Relaxed structures from a DFT study of SiH2I adsorbed on Si-terminated PtSi(011) (axes b < a < c) precovered with 6.3 Cl per nm²

They can include metastable forms and reference structures, such as a clean host or a free molecule. Learned potentials proposed many of the starting structures, and made any amorphous part.

A slab (Cl10H2IPt48Si49), relaxed in rev-vdW-DF2 with the first 48 atoms held:
110
Lattice="13.2958 0 0 -5.9615 11.8844 0 0 0 25" pbc="T T F"
Si 6.135 1.099 6
Si 12.101 1.52 6
Si 1.321 4.07 6
Si 7.286 4.491 6
Si -3.494 7.041 6
Si 2.472 7.462 6
Si 4.988 10.012 6
Si -2.342 10.433 6
Pt 3.877 0.831 6.859
Pt 8.06 2.352 6.859
Pt -0.938 3.802 6.859
Pt 3.245 5.323 6.859
Pt 7.544 6.773 6.859
Pt -1.569 8.294 6.859
Pt 2.729 9.744 6.859
Pt 6.912 11.265 6.859
Pt 10.164 0.376 7.21
Pt 1.167 1.826 7.21
Pt 5.35 3.347 7.21
Pt 9.648 4.797 7.21
Pt 0.535 6.318 7.21
Pt 4.834 7.768 7.21
Pt -4.279 9.289 7.21
Pt 0.019 10.739 7.21
Si 7.906 0.108 8.069
Si 10.422 2.658 8.069
Si 3.091 3.079 8.069
Si 5.607 5.629 8.069
Si -1.723 6.051 8.069
Si 0.793 8.601 8.069
Si 6.758 9.022 8.069
Si -4.021 11.572 8.069
Si 4.608 0.151 9.099
Si 7.124 2.701 9.099
Si -0.206 3.122 9.099
Si 2.31 5.672 9.099
Si 8.275 6.093 9.099
Si -2.505 8.643 9.099
Si 3.461 9.065 9.099
Si 5.977 11.615 9.099
Pt 0.567 0.984 9.958
Pt 4.866 2.433 9.958
Pt 9.049 3.955 9.958
Pt 0.051 5.405 9.958
Pt 4.234 6.926 9.958
Pt 8.533 8.376 9.958
Pt -0.58 9.897 9.958
Pt 3.719 11.347 9.958
Pt 6.946 0.476 10.262
Pt 11.154 1.957 10.28
Pt 2.129 3.433 10.281
Pt 6.38 4.933 10.285
Pt -2.699 6.413 10.284
Pt 1.546 7.922 10.269
Pt 5.82 9.363 10.259
Pt -3.271 10.877 10.274
Si 2.853 1.289 11.099
Si 8.906 1.659 11.108
Si -1.976 4.275 11.077
Si 4.121 4.635 11.065
Si -0.704 7.597 11.083
Si 1.728 10.221 11.119
Si 7.778 10.57 11.094
Si 6.575 7.217 11.193
Si -0.454 1.236 12.206
Si -1.681 10.083 12.247
Si 4.383 10.518 12.204
Si 5.529 1.641 12.261
Si 7.995 4.235 12.332
Si 0.729 4.623 12.257
Si 3.206 7.205 12.255
Si 9.156 7.484 12.335
Pt -4.021 9.774 12.92
Pt 0.289 11.235 12.883
Pt 10.498 0.904 13.047
Pt 5.666 3.969 13.033
Pt 0.896 6.953 13.027
Pt 5.211 8.371 12.987
Pt 1.521 2.397 13.09
Pt -1.21 3.391 13.131
Pt 3.004 4.9 13.139
Pt 10.024 5.313 13.089
Pt 3.591 0.474 13.172
Pt 7.847 1.962 13.186
Pt -1.799 7.804 13.185
Pt 6.702 10.898 13.204
Pt 2.444 9.404 13.261
Pt 7.244 6.404 13.578
Si 3.776 2.76 14.093
Si 9.866 3.037 14.12
Si -0.937 5.674 14.096
Si 4.882 6.19 14.098
Si 0.158 9.093 14.093
Si 7.399 8.773 14.213
Si 0.941 0.47 14.43
Si 3.125 11.402 14.469
Cl 7.493 0.623 15.493
Cl -3.346 11.469 15.526
Si 7.667 5.773 15.878
H 7.663 4.29 16.01
Cl -0.221 5.266 15.996
Cl 4.109 6.436 16.006
Cl -0.147 1.131 16.075
Cl 4.195 2.625 16.115
Cl -0.29 9.315 16.102
Cl 4.136 10.727 16.15
Cl 9.976 2.909 16.177
Cl 7.396 9.167 16.249
H 6.676 6.336 16.829
I 9.816 6.578 16.841

A slab (Cl10H2IPt48Si49), relaxed in rev-vdW-DF2 with the first 48 atoms held:
110
Lattice="13.2958 0 0 -5.9615 11.8844 0 0 0 25" pbc="T T F"
Si 6.135 1.099 6
Si 12.101 1.52 6
Si 1.321 4.07 6
Si 7.286 4.491 6
Si -3.494 7.041 6
Si 2.472 7.462 6
Si 4.988 10.012 6
Si -2.342 10.433 6
Pt 3.877 0.831 6.859
Pt 8.06 2.352 6.859
Pt -0.938 3.802 6.859
Pt 3.245 5.323 6.859
Pt 7.544 6.773 6.859
Pt -1.569 8.294 6.859
Pt 2.729 9.744 6.859
Pt 6.912 11.265 6.859
Pt 10.164 0.376 7.21
Pt 1.167 1.826 7.21
Pt 5.35 3.347 7.21
Pt 9.648 4.797 7.21
Pt 0.535 6.318 7.21
Pt 4.834 7.768 7.21
Pt -4.279 9.289 7.21
Pt 0.019 10.739 7.21
Si 7.906 0.108 8.069
Si 10.422 2.658 8.069
Si 3.091 3.079 8.069
Si 5.607 5.629 8.069
Si -1.723 6.051 8.069
Si 0.793 8.601 8.069
Si 6.758 9.022 8.069
Si -4.021 11.572 8.069
Si 4.608 0.151 9.099
Si 7.124 2.701 9.099
Si -0.206 3.122 9.099
Si 2.31 5.672 9.099
Si 8.275 6.093 9.099
Si -2.505 8.643 9.099
Si 3.461 9.065 9.099
Si 5.977 11.615 9.099
Pt 0.567 0.984 9.958
Pt 4.866 2.433 9.958
Pt 9.049 3.955 9.958
Pt 0.051 5.405 9.958
Pt 4.234 6.926 9.958
Pt 8.533 8.376 9.958
Pt -0.58 9.897 9.958
Pt 3.719 11.347 9.958
Pt 5.807 9.352 10.247
Pt 6.951 0.468 10.314
Pt 11.162 1.962 10.276
Pt 2.125 3.441 10.256
Pt 6.383 4.932 10.287
Pt -2.687 6.427 10.301
Pt 1.544 7.942 10.262
Pt -3.28 10.865 10.282
Si 2.861 1.299 11.065
Si 8.914 1.662 11.123
Si -1.969 4.278 11.086
Si 4.125 4.631 11.06
Si -0.717 7.629 11.126
Si 7.779 10.547 11.065
Si 6.575 7.215 11.19
Si 1.711 10.212 11.165
Si 0.744 4.572 12.246
Si 3.199 7.187 12.239
Si -1.715 10.086 12.196
Si 4.378 10.514 12.196
Si -0.426 1.215 12.261
Si 5.548 1.61 12.255
Si 8.018 4.26 12.315
Si 9.168 7.541 12.362
Pt 0.871 6.864 12.853
Pt 10.514 0.931 13.024
Pt 1.574 2.39 13.034
Pt 5.684 3.935 13.045
Pt 5.191 8.345 12.98
Pt 0.242 11.176 12.96
Pt -1.189 3.379 13.13
Pt 3.029 4.865 13.143
Pt 10.05 5.356 13.083
Pt -3.996 9.851 13.094
Pt 6.667 10.827 13.131
Pt 3.569 0.423 13.157
Pt 7.869 2.024 13.21
Pt -1.772 7.882 13.298
Pt 2.477 9.479 13.294
Pt 7.245 6.396 13.558
Si 1.29 0.174 14.096
Si 3.812 2.716 14.09
Si 9.907 3.067 14.131
Si -0.926 5.712 14.085
Si 4.884 6.169 14.095
Si 7.381 8.739 14.235
Si -0.338 9.427 14.498
Si 3.2 11.471 14.475
Cl 7.553 0.63 15.507
Cl 1.361 8.604 15.581
Si 7.703 5.688 15.834
H 7.765 4.2 15.893
Cl -0.188 5.277 15.973
Cl 4.137 6.395 16.018
Cl 0.896 0.511 16.091
Cl 4.196 2.462 16.107
Cl -1.406 10.171 16.125
Cl 4.264 10.828 16.134
Cl 10.113 2.879 16.182
Cl 7.314 9.068 16.273
H 6.682 6.153 16.806
I 9.802 6.533 16.865

A slab (Cl10H2IPt48Si49), relaxed in rev-vdW-DF2 with the first 48 atoms held:
110
Lattice="13.2958 0 0 -5.9615 11.8844 0 0 0 25" pbc="T T F"
Si 6.135 1.099 6
Si 12.101 1.52 6
Si 1.321 4.07 6
Si 7.286 4.491 6
Si -3.494 7.041 6
Si 2.472 7.462 6
Si 4.988 10.012 6
Si -2.342 10.433 6
Pt 3.877 0.831 6.859
Pt 8.06 2.352 6.859
Pt -0.938 3.802 6.859
Pt 3.245 5.323 6.859
Pt 7.544 6.773 6.859
Pt -1.569 8.294 6.859
Pt 2.729 9.744 6.859
Pt 6.912 11.265 6.859
Pt 10.164 0.376 7.21
Pt 1.167 1.826 7.21
Pt 5.35 3.347 7.21
Pt 9.648 4.797 7.21
Pt 0.535 6.318 7.21
Pt 4.834 7.768 7.21
Pt -4.279 9.289 7.21
Pt 0.019 10.739 7.21
Si 7.906 0.108 8.069
Si 10.422 2.658 8.069
Si 3.091 3.079 8.069
Si 5.607 5.629 8.069
Si -1.723 6.051 8.069
Si 0.793 8.601 8.069
Si 6.758 9.022 8.069
Si -4.021 11.572 8.069
Si 4.608 0.151 9.099
Si 7.124 2.701 9.099
Si -0.206 3.122 9.099
Si 2.31 5.672 9.099
Si 8.275 6.093 9.099
Si -2.505 8.643 9.099
Si 3.461 9.065 9.099
Si 5.977 11.615 9.099
Pt 0.567 0.984 9.958
Pt 4.866 2.433 9.958
Pt 9.049 3.955 9.958
Pt 0.051 5.405 9.958
Pt 4.234 6.926 9.958
Pt 8.533 8.376 9.958
Pt -0.58 9.897 9.958
Pt 3.719 11.347 9.958
Pt -2.675 6.387 10.227
Pt -3.28 10.872 10.242
Pt 6.983 0.461 10.25
Pt 11.181 1.952 10.3
Pt 2.113 3.45 10.273
Pt 6.329 4.936 10.268
Pt 1.568 7.916 10.291
Pt 5.782 9.384 10.26
Si 2.857 1.307 11.039
Si -0.695 7.593 11.04
Si 8.935 1.653 11.095
Si 6.502 7.244 11.065
Si 7.759 10.582 11.063
Si -1.907 4.239 11.181
Si 4.059 4.66 11.174
Si 1.797 10.193 11.224
Si 5.551 1.651 12.224
Si 9.14 7.566 12.245
Si -1.647 10.155 12.202
Si -0.488 1.276 12.297
Si 8.005 4.192 12.264
Si 0.718 4.623 12.293
Si 3.155 7.209 12.338
Si 4.373 10.555 12.261
Pt 0.336 11.29 12.844
Pt 10.014 5.38 12.929
Pt 1.538 2.376 13.025
Pt 5.666 3.968 13.027
Pt 0.79 6.984 13.033
Pt 5.186 8.346 13.04
Pt -3.971 9.884 12.967
Pt 3.566 0.423 13.111
Pt 10.517 0.993 13.084
Pt 7.218 6.362 13.137
Pt -1.874 7.901 13.071
Pt 7.851 1.953 13.151
Pt 6.678 10.846 13.173
Pt 2.989 4.917 13.368
Pt 2.499 9.484 13.506
Pt -1.138 3.521 13.554
Si 1.344 0.094 14.091
Si 3.874 2.668 14.055
Si 9.788 3.198 14.104
Si 7.455 8.669 14.08
Si 0.074 9.209 14.055
Si -1.169 5.866 14.19
Si 5.006 6.133 14.165
Si 3.276 11.523 14.607
Cl 7.617 0.582 15.631
Cl 2.557 8.509 15.743
Si -0.281 3.276 15.765
Cl -0.645 9.638 15.939
Cl 4.375 2.238 16.02
Cl 9.267 3.531 16.08
I 1.774 4.827 16.09
Cl 7.891 8.351 16.069
Cl -4.523 11.755 16.149
H 0.255 1.957 16.153
Cl 5.07 6.179 16.227
Cl -1.552 6.368 16.172
Cl 4.599 11.184 16.177
H -1.112 3.781 16.89

A slab (Cl10H2IPt48Si49), relaxed in rev-vdW-DF2 with the first 48 atoms held:
110
Lattice="13.2958 0 0 -5.9615 11.8844 0 0 0 25" pbc="T T F"
Si 6.135 1.099 6
Si 12.101 1.52 6
Si 1.321 4.07 6
Si 7.286 4.491 6
Si -3.494 7.041 6
Si 2.472 7.462 6
Si 4.988 10.012 6
Si -2.342 10.433 6
Pt 3.877 0.831 6.859
Pt 8.06 2.352 6.859
Pt -0.938 3.802 6.859
Pt 3.245 5.323 6.859
Pt 7.544 6.773 6.859
Pt -1.569 8.294 6.859
Pt 2.729 9.744 6.859
Pt 6.912 11.265 6.859
Pt 10.164 0.376 7.21
Pt 1.167 1.826 7.21
Pt 5.35 3.347 7.21
Pt 9.648 4.797 7.21
Pt 0.535 6.318 7.21
Pt 4.834 7.768 7.21
Pt -4.279 9.289 7.21
Pt 0.019 10.739 7.21
Si 7.906 0.108 8.069
Si 10.422 2.658 8.069
Si 3.091 3.079 8.069
Si 5.607 5.629 8.069
Si -1.723 6.051 8.069
Si 0.793 8.601 8.069
Si 6.758 9.022 8.069
Si -4.021 11.572 8.069
Si 4.608 0.151 9.099
Si 7.124 2.701 9.099
Si -0.206 3.122 9.099
Si 2.31 5.672 9.099
Si 8.275 6.093 9.099
Si -2.505 8.643 9.099
Si 3.461 9.065 9.099
Si 5.977 11.615 9.099
Pt 0.567 0.984 9.958
Pt 4.866 2.433 9.958
Pt 9.049 3.955 9.958
Pt 0.051 5.405 9.958
Pt 4.234 6.926 9.958
Pt 8.533 8.376 9.958
Pt -0.58 9.897 9.958
Pt 3.719 11.347 9.958
Pt -3.292 10.873 10.249
Pt 6.957 0.457 10.293
Pt 11.19 1.963 10.325
Pt 2.111 3.45 10.289
Pt 6.358 4.93 10.255
Pt -2.659 6.399 10.261
Pt 1.56 7.928 10.296
Pt 5.784 9.378 10.265
Si 2.845 1.308 11.058
Si 8.939 1.65 11.081
Si 4.107 4.631 11.088
Si 6.519 7.239 11.066
Si -0.698 7.603 11.099
Si 7.756 10.582 11.073
Si -1.905 4.253 11.214
Si 1.722 10.207 11.178
Si 5.545 1.62 12.237
Si -1.669 10.132 12.164
Si 4.401 10.551 12.221
Si -0.485 1.271 12.325
Si 8.023 4.226 12.254
Si 0.678 4.533 12.326
Si 3.169 7.171 12.286
Si 9.166 7.557 12.264
Pt 0.811 6.816 12.926
Pt 5.683 3.953 13.013
Pt 10.032 5.406 12.985
Pt 5.176 8.332 13.047
Pt -3.973 9.865 12.988
Pt 0.297 11.195 12.96
Pt 3.572 0.421 13.119
Pt 10.505 0.97 13.113
Pt 7.846 1.965 13.117
Pt 1.533 2.357 13.093
Pt 3.01 4.858 13.194
Pt 7.202 6.375 13.16
Pt -1.805 7.92 13.199
Pt 6.68 10.835 13.183
Pt 2.535 9.492 13.312
Pt -1.197 3.47 13.613
Si 1.341 0.092 14.115
Si 3.863 2.695 14.084
Si 9.732 3.216 14.105
Si 4.94 6.107 14.105
Si 7.442 8.658 14.098
Si -1.086 5.833 14.239
Si -0.279 9.393 14.423
Si 3.257 11.458 14.549
Cl 1.415 8.562 15.541
Cl 7.612 0.511 15.597
Si -0.788 2.905 15.93
Cl 4.55 2.274 15.995
Cl 8.989 3.599 16.004
Cl -1.378 10.083 16.048
H 12.485 1.431 16.119
Cl 4.578 6.291 16.132
Cl 7.825 8.348 16.101
Cl 4.398 10.777 16.154
Cl -4.58 11.838 16.171
Cl -1.164 6.284 16.267
I 1.379 3.739 16.828
H -1.755 3.519 16.872

A slab (Cl10H2IPt48Si49), relaxed in rev-vdW-DF2 with the first 48 atoms held:
110
Lattice="13.2958 0 0 -5.9615 11.8844 0 0 0 25" pbc="T T F"
Si 6.135 1.099 6
Si 12.101 1.52 6
Si 1.321 4.07 6
Si 7.286 4.491 6
Si -3.494 7.041 6
Si 2.472 7.462 6
Si 4.988 10.012 6
Si -2.342 10.433 6
Pt 3.877 0.831 6.859
Pt 8.06 2.352 6.859
Pt -0.938 3.802 6.859
Pt 3.245 5.323 6.859
Pt 7.544 6.773 6.859
Pt -1.569 8.294 6.859
Pt 2.729 9.744 6.859
Pt 6.912 11.265 6.859
Pt 10.164 0.376 7.21
Pt 1.167 1.826 7.21
Pt 5.35 3.347 7.21
Pt 9.648 4.797 7.21
Pt 0.535 6.318 7.21
Pt 4.834 7.768 7.21
Pt -4.279 9.289 7.21
Pt 0.019 10.739 7.21
Si 7.906 0.108 8.069
Si 10.422 2.658 8.069
Si 3.091 3.079 8.069
Si 5.607 5.629 8.069
Si -1.723 6.051 8.069
Si 0.793 8.601 8.069
Si 6.758 9.022 8.069
Si -4.021 11.572 8.069
Si 4.608 0.151 9.099
Si 7.124 2.701 9.099
Si -0.206 3.122 9.099
Si 2.31 5.672 9.099
Si 8.275 6.093 9.099
Si -2.505 8.643 9.099
Si 3.461 9.065 9.099
Si 5.977 11.615 9.099
Pt 0.567 0.984 9.958
Pt 4.866 2.433 9.958
Pt 9.049 3.955 9.958
Pt 0.051 5.405 9.958
Pt 4.234 6.926 9.958
Pt 8.533 8.376 9.958
Pt -0.58 9.897 9.958
Pt 3.719 11.347 9.958
Pt -2.663 6.387 10.25
Pt 5.776 9.36 10.229
Pt -3.278 10.872 10.242
Pt 6.96 0.478 10.251
Pt 11.181 1.955 10.325
Pt 2.119 3.433 10.286
Pt 6.341 4.936 10.261
Pt 1.562 7.912 10.293
Si 7.747 10.584 11.047
Si 2.869 1.29 11.08
Si 8.936 1.655 11.101
Si 6.516 7.232 11.06
Si -0.682 7.581 11.076
Si 1.733 10.219 11.114
Si -1.886 4.234 11.21
Si 4.072 4.651 11.159
Si 5.584 1.673 12.241
Si 9.19 7.557 12.245
Si -1.642 10.142 12.229
Si 4.387 10.538 12.221
Si -0.487 1.266 12.282
Si 8.044 4.184 12.268
Si 0.747 4.616 12.281
Si 3.179 7.193 12.318
Pt -3.997 9.922 12.946
Pt 0.336 11.274 12.869
Pt 5.702 3.997 13.02
Pt 10.057 5.345 12.964
Pt 5.203 8.325 13.024
Pt 10.512 0.944 13.123
Pt 1.549 2.337 13.062
Pt 7.264 6.363 13.135
Pt 0.825 6.962 13.091
Pt -1.854 7.894 13.111
Pt 6.659 10.829 13.117
Pt 3.623 0.465 13.162
Pt 7.88 1.96 13.166
Pt 3.018 4.934 13.348
Pt 2.47 9.416 13.26
Pt -1.048 3.507 13.599
Si 7.478 8.663 14.033
Si 3.895 2.733 14.067
Si 9.869 3.15 14.145
Si 0.174 9.153 14.08
Si -1.161 5.854 14.242
Si 5.05 6.146 14.153
Si 1.341 0.107 14.29
Si 3.151 11.4 14.518
Cl 7.528 0.631 15.512
Si 0.081 3.331 15.72
Cl 13.048 0.124 15.757
Cl -3.113 11.549 15.797
I 1.822 5.261 16.013
Cl 7.915 8.462 16.039
H 1.126 2.337 16.056
Cl 4.427 2.568 16.063
Cl 9.358 3.452 16.128
Cl -0.23 9.437 16.084
Cl -1.603 6.256 16.241
Cl 5.031 6.418 16.207
Cl 4.067 10.611 16.215
H -0.766 3.527 16.934

A slab (Cl10Pt48Si48), relaxed in rev-vdW-DF2 with the first 48 atoms held:
106
Lattice="13.2958 0 0 -5.9615 11.8844 0 0 0 25" pbc="T T F"
Si 6.135 1.099 6
Si 12.101 1.52 6
Si 1.321 4.07 6
Si 7.286 4.491 6
Si -3.494 7.041 6
Si 2.472 7.462 6
Si 4.988 10.012 6
Si -2.342 10.433 6
Pt 3.877 0.831 6.859
Pt 8.06 2.352 6.859
Pt -0.938 3.802 6.859
Pt 3.245 5.323 6.859
Pt 7.544 6.773 6.859
Pt -1.569 8.294 6.859
Pt 2.729 9.744 6.859
Pt 6.912 11.265 6.859
Pt 10.164 0.376 7.21
Pt 1.167 1.826 7.21
Pt 5.35 3.347 7.21
Pt 9.648 4.797 7.21
Pt 0.535 6.318 7.21
Pt 4.834 7.768 7.21
Pt -4.279 9.289 7.21
Pt 0.019 10.739 7.21
Si 7.906 0.108 8.069
Si 10.422 2.658 8.069
Si 3.091 3.079 8.069
Si 5.607 5.629 8.069
Si -1.723 6.051 8.069
Si 0.793 8.601 8.069
Si 6.758 9.022 8.069
Si -4.021 11.572 8.069
Si 4.608 0.151 9.099
Si 7.124 2.701 9.099
Si -0.206 3.122 9.099
Si 2.31 5.672 9.099
Si 8.275 6.093 9.099
Si -2.505 8.643 9.099
Si 3.461 9.065 9.099
Si 5.977 11.615 9.099
Pt 0.567 0.984 9.958
Pt 4.866 2.433 9.958
Pt 9.049 3.955 9.958
Pt 0.051 5.405 9.958
Pt 4.234 6.926 9.958
Pt 8.533 8.376 9.958
Pt -0.58 9.897 9.958
Pt 3.719 11.347 9.958
Pt 6.95 0.471 10.262
Pt 11.163 1.956 10.301
Pt 2.13 3.44 10.299
Pt 6.365 4.925 10.264
Pt -2.689 6.41 10.27
Pt 1.558 7.916 10.284
Pt 5.807 9.385 10.278
Pt -3.277 10.884 10.264
Si 2.846 1.292 11.104
Si 8.924 1.637 11.102
Si -1.962 4.271 11.083
Si 4.122 4.627 11.089
Si 6.528 7.234 11.082
Si -0.69 7.592 11.077
Si 1.739 10.215 11.133
Si 7.774 10.587 11.121
Si -0.463 1.222 12.228
Si -1.647 10.091 12.235
Si 4.408 10.531 12.236
Si 5.531 1.633 12.262
Si 8.022 4.189 12.299
Si 0.724 4.611 12.282
Si 3.221 7.185 12.295
Si 9.198 7.505 12.277
Pt -3.981 9.788 12.894
Pt 0.318 11.234 12.893
Pt 5.673 3.947 13.042
Pt 10.5 0.911 13.124
Pt 1.507 2.387 13.121
Pt 10.036 5.338 13.059
Pt 0.898 6.925 13.074
Pt 5.221 8.354 13.059
Pt 3.593 0.468 13.165
Pt 7.851 1.933 13.161
Pt -1.224 3.398 13.164
Pt 3.011 4.892 13.177
Pt 7.229 6.361 13.173
Pt -1.787 7.811 13.163
Pt 2.472 9.39 13.277
Pt 6.725 10.883 13.272
Si 3.779 2.74 14.107
Si 9.81 3.104 14.117
Si -0.995 5.69 14.114
Si 4.965 6.117 14.114
Si 7.473 8.691 14.103
Si 0.176 9.091 14.094
Si 0.879 0.504 14.497
Si 3.156 11.375 14.513
Cl 7.532 0.581 15.528
Cl -3.415 11.46 15.54
Cl -0.179 1.204 16.148
Cl 4.201 2.57 16.125
Cl 9.506 3.371 16.141
Cl -0.61 5.415 16.121
Cl 4.566 6.345 16.125
Cl 7.885 8.384 16.104
Cl -0.323 9.333 16.089
Cl 4.198 10.693 16.178
